Relaxed structures: Pnma Pt2Ge3(100) on Fm-3m TaN(100)

4 cells of Pt2Ge3(100) on 9 of TaN(100), with [010] along [01-3]; the film is strained by +3.7% and −1.9% in the plane and −0.6% along its normal. The learned potential PET-MAD placed the film on the substrate, for up to three pairs of terminations. DFT then relaxed up to 6 Å on each side of the interface, with the rest of the substrate held and the rest of the film rigid, and the same atoms of each slab alone.

The interface (48 Ge, 54 N, 32 Pt and 54 Ta atoms), relaxed in r2SCAN+rVV10:
188
Lattice="3.1032 6.2063 0 -12.4126 3.1032 0 0 0 43.2" pbc="T T F"
N -9.587 3.003 7.306
N -6.484 3.003 7.306
N -3.381 3.003 7.306
N -0.277 3.003 7.306
N -9.587 6.106 7.306
N -6.484 6.106 7.306
N -3.381 6.106 7.306
N -0.277 6.106 7.306
N 2.826 6.106 7.306
Ta -4.934 1.448 7.667
Ta -1.831 1.448 7.667
Ta -11.14 4.551 7.667
Ta -8.037 4.551 7.667
Ta -4.934 4.551 7.667
Ta -1.831 4.551 7.667
Ta 1.272 4.551 7.667
Ta -8.037 7.654 7.667
Ta -4.934 7.654 7.667
Ta -9.547 3.025 9.592
Ta -6.444 3.025 9.592
Ta -3.341 3.025 9.592
Ta -0.238 3.025 9.592
Ta -9.547 6.128 9.592
Ta -6.444 6.128 9.592
Ta -3.341 6.128 9.592
Ta -0.238 6.128 9.592
Ta 2.865 6.128 9.592
N -4.892 1.476 9.844
N -1.789 1.476 9.844
N -11.098 4.58 9.844
N -7.995 4.58 9.844
N -4.892 4.579 9.844
N -1.789 4.579 9.844
N 1.314 4.579 9.844
N -7.995 7.683 9.844
N -4.892 7.683 9.844
N -9.61 3.011 11.847
N -6.507 3.011 11.847
N -3.404 3.011 11.847
N -0.301 3.011 11.847
N -9.61 6.114 11.847
N -6.507 6.114 11.847
N -3.404 6.114 11.847
N -0.301 6.114 11.847
N 2.802 6.114 11.847
Ta -4.947 1.462 12.058
Ta -1.844 1.462 12.058
Ta -11.154 4.565 12.058
Ta -8.05 4.565 12.058
Ta -4.947 4.565 12.058
Ta -1.844 4.565 12.058
Ta 1.259 4.565 12.058
Ta -8.05 7.668 12.058
Ta -4.947 7.668 12.058
Ta -9.457 3.1 14.024
Ta -3.315 3.07 14.034
Ta -9.526 6.161 14.041
Ta -0.139 6.196 14.037
Ta -6.401 3.096 14.061
Ta -0.158 3.072 14.06
Ta -6.35 6.177 14.058
Ta -3.345 6.168 14.05
Ta 2.878 6.193 14.062
N -4.87 1.497 14.291
N -1.732 1.572 14.341
N -11.053 4.594 14.335
N -1.734 4.634 14.266
N -7.924 4.663 14.341
N -7.941 7.735 14.259
N -4.838 7.757 14.347
N -4.847 4.604 14.377
N 1.373 4.618 14.353
N -9.494 3.038 16.235
N -0.195 6.053 16.239
N -3.313 3.09 16.275
N -9.524 6.25 16.268
N -3.272 6.228 16.348
N -0.242 3.033 16.395
N -6.397 3.069 16.393
N -6.465 6.148 16.355
N 2.931 6.198 16.361
Ta -4.702 1.494 16.511
Ta -1.829 4.599 16.5
Ta -7.939 7.753 16.503
Ta -1.836 1.446 16.584
Ta -10.982 4.628 16.585
Ta -8.093 4.63 16.577
Ta 1.341 4.612 16.634
Ta -4.87 4.65 16.637
Ta -4.871 7.702 16.602
N -4.953 1.54 18.632
Ta -9.637 3.087 18.582
Ta -3.286 3.098 18.625
N -1.744 4.598 18.626
Ta -9.404 6.174 18.62
Ta -3.432 6.169 18.588
Ta -0.307 6.196 18.57
N -7.958 7.714 18.628
Ta -6.486 3.046 18.678
Ta -0.004 3.06 18.704
Ta -6.166 6.12 18.744
Ta 2.645 6.173 18.707
N -1.763 1.617 18.767
N -11.123 4.56 18.785
N -7.883 4.641 18.75
N -4.903 7.805 18.802
N -4.845 4.502 18.869
N 1.318 4.614 18.862
Ge -1.152 6.249 21.042
Ge -9.964 3.033 21.141
Ge -8.83 6.196 21.239
Ge -3.139 3.141 21.278
Ge 2.101 6.126 21.447
Ge -6.575 2.933 21.49
Ge 0.222 2.99 21.549
Ge -5.249 6.228 21.456
Pt -3.008 5.341 22.442
Pt -4.624 1.753 22.742
Pt -8.376 8.128 22.736
Pt -10.146 4.814 22.787
Pt -7.108 5.121 22.801
Pt -1.673 1.94 22.905
Pt 0.037 5.232 22.909
Pt -5.45 8.343 22.931
Ge -5.008 4.116 23.709
Ge 1.943 4.031 23.849
Ge 0.229 0.954 24.078
Ge -3.591 7.246 24.076
Ge -1.465 3.973 24.468
Ge -6.89 7.021 24.576
Ge -3.045 0.873 24.689
Ge -8.43 4.024 24.651
Pt -3.512 5.127 25.513
Pt -5.022 2.143 25.581
Pt -10.472 5.207 25.585
Pt -8.936 8.236 25.588
Ge -7.038 3.239 26.549
Ge -0.056 3.239 26.549
Ge -5.486 6.342 26.549
Ge 1.496 6.342 26.549
Ge -10.517 3.243 27.149
Ge -3.535 3.243 27.149
Ge -8.966 6.346 27.149
Ge -1.983 6.346 27.149
Pt -1.552 2.061 28.141
Pt -6.983 5.164 28.141
Pt 0 5.164 28.141
Pt -5.431 8.268 28.141
Ge -11.918 3.946 29.102
Ge -4.936 3.946 29.102
Ge -10.367 7.049 29.102
Ge -3.385 7.049 29.102
Ge -3.129 0.924 29.77
Ge -8.56 4.027 29.77
Ge -1.578 4.027 29.77
Ge -7.008 7.13 29.77
Pt -5.108 2.074 30.806
Pt -10.539 5.177 30.806
Pt -3.557 5.177 30.806
Pt -8.987 8.28 30.806
Pt -1.037 1.78 31.033
Pt -6.468 4.883 31.033
Pt 0.514 4.883 31.033
Pt -4.916 7.986 31.033
Ge -10.007 2.929 32.045
Ge -3.025 2.929 32.045
Ge -8.456 6.032 32.045
Ge -1.473 6.032 32.045
Ge -6.636 3.008 32.726
Ge 0.346 3.008 32.726
Ge -5.085 6.111 32.726
Ge 1.897 6.111 32.726
Pt -4.597 1.792 33.709
Pt -10.027 4.895 33.709
Pt -3.045 4.895 33.709
Pt -8.476 7.998 33.709
Ge -2.595 0.668 34.666
Ge -8.025 3.771 34.666
Ge -1.043 3.771 34.666
Ge -6.473 6.874 34.666
Ge -11.468 3.675 35.337
Ge -4.486 3.675 35.337
Ge -9.916 6.779 35.337
Ge -2.934 6.778 35.337
Pt -0.988 1.794 35.994
Pt -6.419 4.897 35.994
Pt 0.564 4.897 35.994
Pt -4.867 8 35.994

The slab of Fm-3m TaN(100) alone (54 N and 54 Ta atoms), relaxed in r2SCAN+rVV10:
108
Lattice="3.1032 6.2063 0 -12.4126 3.1032 0 0 0 25.6" pbc="T T F"
N -9.587 3.003 7.037
N -6.484 3.003 7.037
N -3.381 3.003 7.037
N -0.277 3.003 7.037
N -9.587 6.106 7.037
N -6.484 6.106 7.037
N -3.381 6.106 7.037
N -0.277 6.106 7.037
N 2.826 6.106 7.037
Ta -4.934 1.448 7.398
Ta -1.831 1.448 7.398
Ta -11.14 4.551 7.398
Ta -8.037 4.551 7.398
Ta -4.934 4.551 7.398
Ta -1.831 4.551 7.398
Ta 1.272 4.551 7.398
Ta -8.037 7.654 7.398
Ta -4.934 7.654 7.398
Ta -9.547 3.025 9.323
Ta -6.444 3.025 9.323
Ta -3.341 3.025 9.323
Ta -0.238 3.025 9.323
Ta -9.547 6.128 9.323
Ta -6.444 6.128 9.323
Ta -3.341 6.128 9.323
Ta -0.238 6.128 9.323
Ta 2.865 6.128 9.323
N -4.892 1.476 9.575
N -1.789 1.476 9.575
N -11.098 4.58 9.575
N -7.995 4.58 9.575
N -4.892 4.579 9.575
N -1.789 4.579 9.575
N 1.314 4.579 9.575
N -7.995 7.683 9.575
N -4.892 7.683 9.575
N -9.61 3.011 11.578
N -6.507 3.011 11.578
N -3.404 3.011 11.578
N -0.301 3.011 11.578
N -9.61 6.114 11.578
N -6.507 6.114 11.578
N -3.404 6.114 11.578
N -0.301 6.114 11.578
N 2.802 6.114 11.578
Ta -4.947 1.462 11.789
Ta -1.844 1.462 11.789
Ta -11.154 4.565 11.789
Ta -8.05 4.565 11.789
Ta -4.947 4.565 11.789
Ta -1.844 4.565 11.789
Ta 1.259 4.565 11.789
Ta -8.05 7.668 11.789
Ta -4.947 7.668 11.789
Ta -0.018 0.143 13.755
Ta -9.329 3.246 13.753
Ta -6.225 3.246 13.755
Ta -3.121 3.245 13.754
Ta -0.019 3.246 13.754
Ta -9.328 6.349 13.754
Ta -6.225 6.348 13.755
Ta -3.122 6.35 13.753
Ta -0.019 6.348 13.754
N -4.68 1.689 14.045
N -1.574 1.688 14.046
N -10.888 4.795 14.045
N -7.783 4.792 14.046
N -4.677 4.791 14.046
N -1.579 4.795 14.045
N 1.526 4.792 14.046
N -7.78 7.894 14.045
N -4.682 7.898 14.045
N -0.103 0.068 16.032
N -9.414 3.168 16.029
N -6.306 3.172 16.032
N -3.208 3.168 16.029
N -0.103 3.17 16.032
N -9.409 6.275 16.029
N -6.312 6.269 16.031
N -3.205 6.277 16.03
N -0.102 6.27 16.031
Ta -4.756 1.618 16.247
Ta -1.655 1.623 16.247
Ta -10.959 4.723 16.246
Ta -7.865 4.719 16.247
Ta -4.752 4.728 16.247
Ta -1.657 4.721 16.245
Ta 1.45 4.721 16.247
Ta -7.859 7.83 16.247
Ta -4.758 7.825 16.246
Ta -0.051 0.111 18.178
Ta -9.353 3.221 18.178
Ta -6.25 3.221 18.178
Ta -3.152 3.213 18.178
Ta -0.044 3.222 18.178
Ta -9.356 6.325 18.177
Ta -6.252 6.316 18.178
Ta -3.151 6.325 18.178
Ta -0.041 6.323 18.178
N -4.705 1.663 18.564
N -1.599 1.669 18.564
N -10.912 4.766 18.56
N -7.808 4.771 18.564
N -4.702 4.768 18.566
N -1.602 4.769 18.557
N 1.501 4.768 18.57
N -7.806 7.873 18.56
N -4.705 7.872 18.563

The strained slab of Pnma Pt2Ge3(100) alone (48 Ge and 32 Pt atoms), relaxed in r2SCAN+rVV10:
80
Lattice="3.1032 6.2063 0 -12.4126 3.1032 0 0 0 28.8" pbc="T T F"
Ge -10.073 2.927 6.79
Ge -2.914 3.053 6.776
Ge -8.723 6.22 7.038
Ge 0.484 2.748 7.399
Ge -1.484 6.316 7.409
Ge -5.032 6.075 7.618
Ge -6.67 3.16 7.74
Ge 1.826 6.11 7.832
Pt -4.484 2.264 8.584
Pt -9.966 4.632 8.63
Pt -3.056 4.778 8.584
Pt -8.377 8.176 8.66
Pt -0.085 4.789 8.783
Pt -5.504 8.247 8.794
Pt -1.586 2.201 8.872
Pt -7.115 5.357 8.856
Ge -10.366 6.979 9.74
Ge -3.399 7.141 9.728
Ge 0.314 1.006 9.999
Ge -5.161 4.196 10.065
Ge -3.076 0.772 10.352
Ge -8.449 3.958 10.549
Ge -1.52 3.997 10.633
Ge -6.906 7.172 10.605
Pt -5.074 2.018 11.536
Pt -3.468 5.275 11.545
Pt -8.967 8.256 11.545
Pt -10.46 5.215 11.566
Ge -7.036 3.249 12.51
Ge -0.054 3.249 12.51
Ge -5.484 6.352 12.51
Ge 1.498 6.352 12.51
Ge -10.515 3.253 13.11
Ge -3.533 3.253 13.11
Ge -8.964 6.356 13.11
Ge -1.982 6.356 13.11
Pt -1.55 2.071 14.102
Pt -6.981 5.175 14.102
Pt 0.001 5.174 14.102
Pt -5.429 8.278 14.102
Ge -11.917 3.956 15.063
Ge -4.934 3.956 15.063
Ge -10.365 7.059 15.063
Ge -3.383 7.059 15.063
Ge -3.127 0.934 15.731
Ge -8.558 4.037 15.731
Ge -1.576 4.037 15.731
Ge -7.006 7.141 15.731
Pt -5.106 2.084 16.767
Pt -10.537 5.187 16.767
Pt -3.555 5.187 16.767
Pt -8.985 8.29 16.767
Pt -1.035 1.79 16.994
Pt -6.466 4.893 16.994
Pt 0.516 4.893 16.994
Pt -4.914 7.996 16.994
Ge -10.005 2.939 18.006
Ge -3.023 2.939 18.006
Ge -8.454 6.042 18.006
Ge -1.471 6.042 18.006
Ge -6.635 3.018 18.687
Ge 0.348 3.018 18.687
Ge -5.083 6.121 18.687
Ge 1.899 6.121 18.687
Pt -4.595 1.802 19.67
Pt -10.025 4.905 19.67
Pt -3.043 4.905 19.67
Pt -8.474 8.008 19.67
Ge -2.593 0.678 20.627
Ge -8.023 3.781 20.627
Ge -1.041 3.781 20.627
Ge -6.471 6.885 20.627
Ge -11.466 3.685 21.298
Ge -4.484 3.685 21.298
Ge -9.914 6.789 21.298
Ge -2.932 6.789 21.298
Pt -0.986 1.804 21.956
Pt -6.417 4.907 21.956
Pt 0.565 4.907 21.956
Pt -4.865 8.01 21.956

The interface (48 Ge, 54 N, 32 Pt and 54 Ta atoms), relaxed in r2SCAN+rVV10:
188
Lattice="3.1032 6.2063 0 -12.4126 3.1032 0 0 0 43.2" pbc="T T F"
N -9.587 3.003 7.431
N -6.484 3.003 7.431
N -3.381 3.003 7.431
N -0.277 3.003 7.431
N -9.587 6.106 7.431
N -6.484 6.106 7.431
N -3.381 6.106 7.431
N -0.277 6.106 7.431
N 2.826 6.106 7.431
Ta -4.934 1.448 7.793
Ta -1.831 1.448 7.793
Ta -11.14 4.551 7.793
Ta -8.037 4.551 7.793
Ta -4.934 4.551 7.793
Ta -1.831 4.551 7.793
Ta 1.272 4.551 7.793
Ta -8.037 7.654 7.793
Ta -4.934 7.654 7.793
Ta -9.547 3.025 9.718
Ta -6.444 3.025 9.718
Ta -3.341 3.025 9.718
Ta -0.238 3.025 9.718
Ta -9.547 6.128 9.718
Ta -6.444 6.128 9.718
Ta -3.341 6.128 9.718
Ta -0.238 6.128 9.718
Ta 2.865 6.128 9.718
N -4.892 1.476 9.969
N -1.789 1.476 9.969
N -11.098 4.58 9.969
N -7.995 4.58 9.969
N -4.892 4.579 9.969
N -1.789 4.579 9.969
N 1.314 4.579 9.969
N -7.995 7.683 9.969
N -4.892 7.683 9.969
N -9.61 3.011 11.973
N -6.507 3.011 11.973
N -3.404 3.011 11.973
N -0.301 3.011 11.973
N -9.61 6.114 11.973
N -6.507 6.114 11.973
N -3.404 6.114 11.973
N -0.301 6.114 11.973
N 2.802 6.114 11.973
Ta -4.947 1.462 12.184
Ta -1.844 1.462 12.184
Ta -11.154 4.565 12.184
Ta -8.05 4.565 12.184
Ta -4.947 4.565 12.184
Ta -1.844 4.565 12.184
Ta 1.259 4.565 12.184
Ta -8.05 7.668 12.184
Ta -4.947 7.668 12.184
Ta -6.306 2.945 14.203
Ta -0.158 2.892 14.198
Ta -9.446 2.977 14.168
Ta -3.456 3.092 14.245
Ta -9.396 6.003 14.195
Ta -3.16 6.044 14.159
Ta -0.162 5.992 14.178
N -1.942 1.573 14.258
N 1.452 4.436 14.327
N -4.976 4.751 14.258
Ta -6.557 6.2 14.252
Ta 2.809 6.242 14.258
N -4.767 7.569 14.325
N -8.105 7.821 14.281
N -4.756 1.361 14.413
N -1.686 4.42 14.437
N -10.974 4.491 14.447
N -7.857 4.445 14.464
Ta -4.715 4.46 16.327
Ta -1.692 1.321 16.36
N -9.513 3.049 16.408
Ta 1.332 4.636 16.437
N -3.374 6.136 16.385
N -0.257 6.057 16.43
Ta -7.82 7.584 16.401
Ta -5.02 7.618 16.427
N -3.286 2.83 16.49
N -6.418 2.943 16.528
N -0.208 2.992 16.504
N -6.34 5.943 16.5
N -9.517 6.122 16.469
N -9.406 9.095 16.496
Ta -4.859 1.347 16.647
Ta -11.071 4.507 16.693
Ta -7.951 4.536 16.708
Ta -1.847 4.493 16.655
N -1.793 1.381 18.481
N -4.846 4.47 18.489
N 1.365 4.501 18.454
N -4.855 7.59 18.509
Ta -3.173 5.996 18.57
N -7.903 7.671 18.568
Ta -6.274 2.865 18.749
Ta -9.514 3.025 18.738
Ta -9.269 5.96 18.663
Ta -0.352 6.017 18.726
Ta 3.025 6.224 18.678
N -4.73 1.468 18.832
Ta -0.09 2.743 18.835
Ta -3.122 3.04 18.781
Ta -6.567 5.954 18.772
N -7.886 4.298 18.934
N -1.607 4.412 18.879
N -10.879 4.572 18.959
Pt 1.575 4.54 20.507
Pt -4.944 4.617 20.674
Pt -4.257 7.422 20.682
Pt -0.741 1.545 21.233
Ge -7.281 5.858 21.379
Ge -0.435 5.878 21.401
Ge -9.249 2.824 21.473
Ge -2.675 3.173 21.5
Ge -5.718 2.611 21.971
Ge 1.3 2.662 22.066
Ge -9.424 8.668 22.142
Ge -3.928 5.876 22.465
Pt -8.927 4.782 22.967
Pt -3.653 1.476 23.062
Pt -7.44 7.634 23.098
Pt -1.857 4.865 23.16
Ge -1.481 0.406 24.039
Ge -6.947 3.512 23.964
Ge 0.077 3.477 24.073
Ge -5.408 6.582 24.212
Ge -3.511 3.519 24.638
Ge -10.504 3.556 24.615
Ge -9.02 6.633 24.773
Ge -2.034 6.718 24.841
Pt -5.543 4.599 25.744
Pt -0.093 1.576 25.753
Pt 1.443 4.722 25.769
Pt -3.987 7.942 25.762
Pt -3.019 1.308 25.982
Pt -8.45 4.411 25.982
Pt -1.468 4.411 25.982
Pt -6.898 7.514 25.982
Ge -4.999 2.458 27.017
Ge -10.43 5.561 27.017
Ge -3.448 5.561 27.017
Ge -8.878 8.664 27.017
Ge -8.62 2.54 27.685
Ge -1.637 2.54 27.685
Ge -7.068 5.643 27.685
Ge -0.086 5.643 27.685
Pt 0.407 1.321 28.646
Pt -5.024 4.424 28.646
Pt 1.958 4.424 28.646
Pt -3.472 7.527 28.646
Ge -10.012 3.258 29.636
Ge -3.03 3.258 29.636
Ge -8.461 6.361 29.636
Ge -1.479 6.361 29.636
Ge -6.525 3.255 30.239
Ge 0.457 3.255 30.239
Ge -4.973 6.358 30.239
Ge 2.009 6.358 30.239
Pt -3.08 1.319 31.207
Pt -8.51 4.422 31.207
Pt -1.528 4.422 31.207
Pt -6.959 7.525 31.207
Ge -5.137 2.506 32.199
Ge -10.567 5.609 32.199
Ge -3.585 5.609 32.199
Ge -9.016 8.713 32.199
Ge -8.494 2.444 32.87
Ge -1.512 2.444 32.87
Ge -6.943 5.547 32.87
Ge 0.039 5.547 32.87
Pt 0.445 1.301 33.939
Pt -4.986 4.404 33.939
Pt 1.997 4.404 33.939
Pt -3.434 7.508 33.939
Pt -3.633 1.609 34.068
Pt -9.063 4.713 34.068
Pt -2.081 4.713 34.068
Pt -7.512 7.816 34.068
Ge -1.601 0.413 35.128
Ge -7.031 3.516 35.128
Ge -0.049 3.516 35.128
Ge -5.479 6.619 35.128
Ge -10.458 3.466 35.789
Ge -3.476 3.466 35.789
Ge -8.907 6.569 35.789
Ge -1.925 6.569 35.789

The strained slab of Pnma Pt2Ge3(100) alone (48 Ge and 32 Pt atoms), relaxed in r2SCAN+rVV10:
80
Lattice="3.1032 6.2063 0 -12.4126 3.1032 0 0 0 28.8" pbc="T T F"
Pt -4.117 7.832 6.799
Pt 1.302 4.82 6.88
Pt -5.369 4.738 6.982
Ge -9.149 2.901 7.337
Ge -3.131 3.446 7.379
Ge -0.678 6.04 7.36
Ge -7.343 5.892 7.868
Ge 1.299 2.796 8.111
Pt -1.087 2.257 8.166
Ge 2.836 6.093 8.161
Ge -5.751 2.753 8.283
Ge -4.025 6.088 8.39
Pt -9.171 4.683 9.097
Pt -7.496 8.1 9.096
Pt -3.735 1.581 9.174
Pt -2.012 4.948 9.218
Ge -1.628 0.516 10.207
Ge -7.101 3.615 10.162
Ge -0.077 3.561 10.207
Ge -5.547 6.751 10.205
Ge -9.089 6.78 10.719
Ge -3.651 3.668 10.751
Ge -10.684 3.706 10.874
Ge -2.116 6.8 10.925
Pt -0.239 1.717 11.934
Pt -5.656 4.804 11.858
Pt 1.342 4.795 11.888
Pt -4.11 7.959 11.887
Pt -3.14 1.436 12.093
Pt -8.571 4.539 12.093
Pt -1.589 4.539 12.093
Pt -7.019 7.642 12.093
Ge -5.12 2.585 13.128
Ge -10.551 5.689 13.128
Ge -3.569 5.689 13.128
Ge -8.999 8.792 13.128
Ge -8.74 2.667 13.796
Ge -1.758 2.667 13.796
Ge -7.189 5.771 13.796
Ge -0.207 5.771 13.796
Pt 0.286 1.448 14.758
Pt -5.144 4.551 14.758
Pt 1.838 4.551 14.758
Pt -3.593 7.655 14.758
Ge -10.133 3.385 15.748
Ge -3.151 3.385 15.748
Ge -8.582 6.488 15.748
Ge -1.6 6.488 15.748
Ge -6.646 3.383 16.35
Ge 0.336 3.383 16.35
Ge -5.094 6.486 16.35
Ge 1.888 6.486 16.35
Pt -3.201 1.447 17.318
Pt -8.631 4.55 17.318
Pt -1.649 4.55 17.318
Pt -7.08 7.653 17.318
Ge -5.258 2.634 18.31
Ge -10.688 5.737 18.31
Ge -3.706 5.737 18.31
Ge -9.137 8.84 18.31
Ge -8.615 2.571 18.982
Ge -1.633 2.571 18.982
Ge -7.063 5.674 18.982
Ge -0.081 5.674 18.982
Pt 0.324 1.429 20.05
Pt -5.106 4.532 20.05
Pt 1.876 4.532 20.05
Pt -3.555 7.635 20.05
Pt -3.754 1.737 20.179
Pt -9.184 4.84 20.179
Pt -2.202 4.84 20.179
Pt -7.633 7.943 20.179
Ge -1.721 0.54 21.239
Ge -7.152 3.644 21.239
Ge -0.17 3.644 21.239
Ge -5.6 6.747 21.239
Ge -10.579 3.593 21.9
Ge -3.597 3.594 21.9
Ge -9.028 6.697 21.9
Ge -2.045 6.697 21.9
